Relaxed structures: P4/nmm AgLaOS(001) on I4/mmm CaO2(001)

5 cells of AgLaOS(001) on 8 of CaO2(001), with [2-10] along [110]; the film is strained by +2.2% and +2.2% in the plane and −2.5% along its normal. The learned potential PET-MAD placed the film on the substrate, for up to three pairs of terminations. DFT then relaxed up to 6 Å on each side of the interface, with the rest of the substrate held and the rest of the film rigid, and the same atoms of each slab alone.

The interface (20 Ag, 48 Ca, 20 La, 116 O and 20 S atoms), relaxed in r2SCAN+rVV10:
224
Lattice="6.5462 6.5462 0 -6.5462 6.5462 0 0 0 50.4" pbc="T T F"
O -0.003 3.264 6.773
O -3.276 6.537 6.773
O -0.002 6.537 6.773
O 3.271 6.537 6.773
O -3.276 9.81 6.773
O -0.003 9.81 6.773
O 3.271 9.81 6.773
O -0.002 13.084 6.773
Ca -1.639 4.902 7.595
Ca 1.634 4.902 7.595
Ca -4.912 8.175 7.595
Ca -1.639 8.175 7.595
Ca 1.634 8.175 7.595
Ca 4.907 8.176 7.595
Ca -1.639 11.449 7.595
Ca 1.634 11.449 7.595
O 0 3.267 8.282
O -3.273 6.54 8.282
O 0 6.54 8.282
O 3.273 6.54 8.282
O -3.273 9.813 8.282
O 0 9.813 8.282
O 3.273 9.813 8.282
O 0 13.086 8.282
O 1.622 1.641 10.135
O -1.651 4.914 10.135
O 1.622 4.914 10.135
O 4.895 4.914 10.135
O -1.651 8.188 10.135
O 1.622 8.188 10.135
O 4.895 8.188 10.135
O 1.622 11.461 10.135
Ca -0.01 3.274 10.896
Ca 3.263 3.274 10.896
Ca -3.283 6.547 10.896
Ca -0.01 6.547 10.896
Ca 3.264 6.547 10.896
Ca 6.537 6.547 10.896
Ca -0.01 9.82 10.896
Ca 3.264 9.82 10.896
O -1.637 1.637 11.632
O 1.637 1.637 11.632
O -4.91 4.91 11.632
O -1.637 4.91 11.632
O 1.637 4.91 11.632
O 4.91 4.91 11.632
O -1.637 8.183 11.632
O 1.637 8.183 11.632
O 0 0 13.445
O -3.273 3.273 13.445
O 0 3.273 13.445
O 3.273 3.273 13.445
O -3.273 6.546 13.445
O 0 6.546 13.445
O 3.273 6.546 13.445
O 0 9.819 13.445
Ca -1.637 1.637 14.197
Ca 1.637 1.637 14.197
Ca -4.91 4.91 14.197
Ca -1.637 4.91 14.197
Ca 1.637 4.91 14.197
Ca 4.91 4.91 14.197
Ca -1.637 8.183 14.197
Ca 1.637 8.183 14.197
O 0 0 14.949
O -3.273 3.273 14.949
O 0 3.273 14.949
O 3.273 3.273 14.949
O -3.273 6.546 14.949
O 0 6.546 14.949
O 3.273 6.546 14.949
O 0 9.819 14.949
O -1.637 1.637 16.762
O 1.637 1.637 16.762
O -4.91 4.91 16.762
O -1.637 4.91 16.762
O 1.637 4.91 16.762
O 4.91 4.91 16.762
O -1.637 8.183 16.762
O 1.637 8.183 16.762
Ca 0 0 17.514
Ca -3.273 3.273 17.514
Ca 0 3.273 17.514
Ca 3.273 3.273 17.514
Ca -3.273 6.546 17.514
Ca 0 6.546 17.514
Ca 3.273 6.546 17.514
Ca 0 9.819 17.514
O -1.637 1.637 18.266
O 1.637 1.637 18.266
O -4.91 4.91 18.266
O -1.637 4.91 18.266
O 1.637 4.91 18.266
O 4.91 4.91 18.266
O -1.637 8.183 18.266
O 1.637 8.183 18.266
O 0 0 20.079
O -3.273 3.273 20.079
O 0 3.273 20.079
O 3.273 3.273 20.079
O -3.273 6.546 20.079
O 0 6.546 20.079
O 3.273 6.546 20.079
O 0 9.819 20.079
Ca -1.636 4.876 20.844
Ca 1.651 4.895 20.826
Ca -4.909 8.16 20.837
Ca -1.632 8.163 20.817
Ca 1.653 8.184 20.811
Ca 4.916 8.163 20.836
Ca -1.616 11.445 20.822
Ca -4.893 4.899 20.862
O 0.009 3.223 21.569
O -3.257 6.506 21.569
O 0.029 6.525 21.565
O 3.306 6.516 21.569
O -3.245 9.782 21.567
O 0.022 9.807 21.568
O 3.287 9.771 21.576
O 0.012 13.064 21.577
O 1.603 4.85 23.321
O -1.636 8.213 23.338
O -1.677 4.908 23.397
O 4.832 4.989 23.45
O -4.852 8.101 23.425
O 1.595 8.156 23.422
O -1.623 1.72 23.5
O 1.569 11.392 23.464
Ca 0.037 3.282 24.04
Ca -0.017 6.504 24.006
Ca 3.224 6.594 24.023
Ca -0.038 9.784 24.01
Ca 3.273 3.284 24.061
Ca -3.237 6.529 24.058
Ca 0 13.089 24.301
Ca -3.272 3.283 24.401
O 1.701 4.978 24.821
O -1.548 4.845 24.901
O -1.653 8.114 24.853
O 1.584 8.241 24.944
O 1.568 1.734 24.952
O -4.798 5.04 24.959
O 4.826 8.047 24.998
O -1.533 11.342 24.962
Ag -1.213 2.885 27.047
Ag 3.93 5.499 26.975
Ag 0.253 7.461 26.983
Ag -3.776 8.226 27.021
Ag 1.184 10.574 27.076
S -3.229 3.626 28.06
S 0.784 2.348 28.189
S 2.039 6.311 28.163
S -1.825 7.588 28.201
S -0.639 11.513 28.257
La 3.334 3.656 29.811
La -0.583 4.974 29.768
La -4.525 6.277 29.795
La 4.635 7.576 29.8
La 0.713 8.896 29.86
O 0.066 0.384 31.001
O -1.248 3.008 30.953
O 1.369 4.316 30.995
O -2.555 5.617 30.973
O 3.988 5.623 30.987
O 0.062 6.92 30.986
O -3.866 8.234 30.978
O 2.688 8.243 31.015
O -1.251 9.548 31.033
O 1.381 10.866 30.985
La 0.717 2.349 32.182
La -3.211 3.658 32.182
La 2.026 6.277 32.182
La -1.901 7.586 32.182
La -0.592 11.514 32.182
S 3.337 3.656 33.692
S -0.591 4.966 33.692
S -4.518 6.275 33.692
S 4.646 7.584 33.692
S 0.719 8.893 33.692
Ag 0.059 0.384 35.384
Ag -1.246 3.003 35.385
Ag 1.369 4.312 35.384
Ag -2.559 5.621 35.384
Ag 3.991 5.622 35.385
Ag 0.064 6.931 35.385
Ag -3.864 8.24 35.385
Ag 2.678 8.24 35.384
Ag -1.25 9.549 35.384
Ag 1.373 10.858 35.385
S 0.72 2.346 37.077
S -3.208 3.655 37.077
S 2.029 6.274 37.077
S -1.899 7.583 37.077
S -0.589 11.511 37.077
La 3.336 3.657 38.594
La -0.592 4.966 38.594
La -4.52 6.275 38.594
La 4.645 7.585 38.594
La 0.717 8.894 38.594
O 0.063 0.383 39.808
O -1.248 3.003 39.777
O 1.372 4.311 39.808
O -2.556 5.62 39.808
O 3.989 5.621 39.777
O 0.061 6.93 39.777
O -3.866 8.24 39.777
O 2.681 8.239 39.808
O -1.246 9.548 39.808
O 1.371 10.858 39.777
La 0.716 2.347 40.948
La -3.212 3.657 40.948
La 2.025 6.275 40.948
La -1.903 7.584 40.948
La -0.593 11.512 40.948
S 3.338 3.665 42.599
S -0.589 4.974 42.599
S -4.517 6.283 42.599
S 4.648 7.593 42.599
S 0.72 8.902 42.599
Ag 0.055 0.359 43.712
Ag 1.364 4.287 43.712
Ag -2.564 5.596 43.712
Ag 2.673 8.214 43.712
Ag -1.255 9.524 43.712

The strained slab of P4/nmm AgLaOS(001) alone (20 Ag, 20 La, 20 O and 20 S atoms), relaxed in r2SCAN+rVV10:
80
Lattice="6.5462 6.5462 0 -6.5462 6.5462 0 0 0 30.24" pbc="T T F"
Ag -1.244 3.013 6.794
Ag 3.99 5.625 6.794
Ag 0.06 6.931 6.794
Ag -3.866 8.243 6.793
Ag 1.374 10.869 6.794
S 0.721 2.363 7.91
S -3.205 3.677 7.909
S 2.03 6.293 7.908
S -1.898 7.603 7.91
S -0.589 11.528 7.91
La 3.327 3.674 9.535
La -0.6 4.983 9.536
La -4.528 6.293 9.536
La 4.637 7.602 9.535
La 0.709 8.911 9.535
O 0.056 0.401 10.739
O -1.253 3.019 10.711
O 1.366 4.328 10.739
O -2.562 5.638 10.739
O 3.984 5.638 10.711
O 0.056 6.947 10.711
O -3.871 8.256 10.712
O 2.675 8.256 10.738
O -1.253 9.565 10.739
O 1.366 10.875 10.711
La 0.71 2.365 11.914
La -3.217 3.674 11.914
La 2.02 6.293 11.914
La -1.908 7.602 11.914
La -0.599 11.53 11.914
S 3.33 3.673 13.425
S -0.597 4.982 13.425
S -4.525 6.291 13.425
S 4.64 7.6 13.425
S 0.712 8.91 13.425
Ag 0.053 0.4 15.116
Ag -1.252 3.019 15.117
Ag 1.362 4.328 15.116
Ag -2.566 5.637 15.116
Ag 3.984 5.638 15.117
Ag 0.057 6.947 15.117
Ag -3.871 8.256 15.117
Ag 2.671 8.256 15.116
Ag -1.256 9.565 15.116
Ag 1.366 10.875 15.117
S 0.713 2.362 16.809
S -3.214 3.672 16.809
S 2.023 6.29 16.809
S -1.905 7.599 16.809
S -0.596 11.527 16.809
La 3.329 3.673 18.326
La -0.599 4.982 18.326
La -4.527 6.292 18.326
La 4.638 7.601 18.326
La 0.71 8.91 18.326
O 0.056 0.399 19.54
O -1.255 3.019 19.51
O 1.365 4.327 19.54
O -2.562 5.636 19.54
O 3.982 5.637 19.51
O 0.055 6.947 19.51
O -3.873 8.256 19.51
O 2.675 8.255 19.54
O -1.253 9.564 19.54
O 1.364 10.874 19.51
La 0.709 2.363 20.68
La -3.219 3.673 20.68
La 2.018 6.291 20.68
La -1.909 7.6 20.68
La -0.6 11.528 20.68
S 3.332 3.681 22.331
S -0.596 4.99 22.331
S -4.524 6.299 22.331
S 4.641 7.609 22.331
S 0.713 8.918 22.331
Ag 0.048 0.375 23.445
Ag 1.357 4.303 23.445
Ag -2.571 5.612 23.445
Ag 2.667 8.231 23.445
Ag -1.261 9.54 23.445
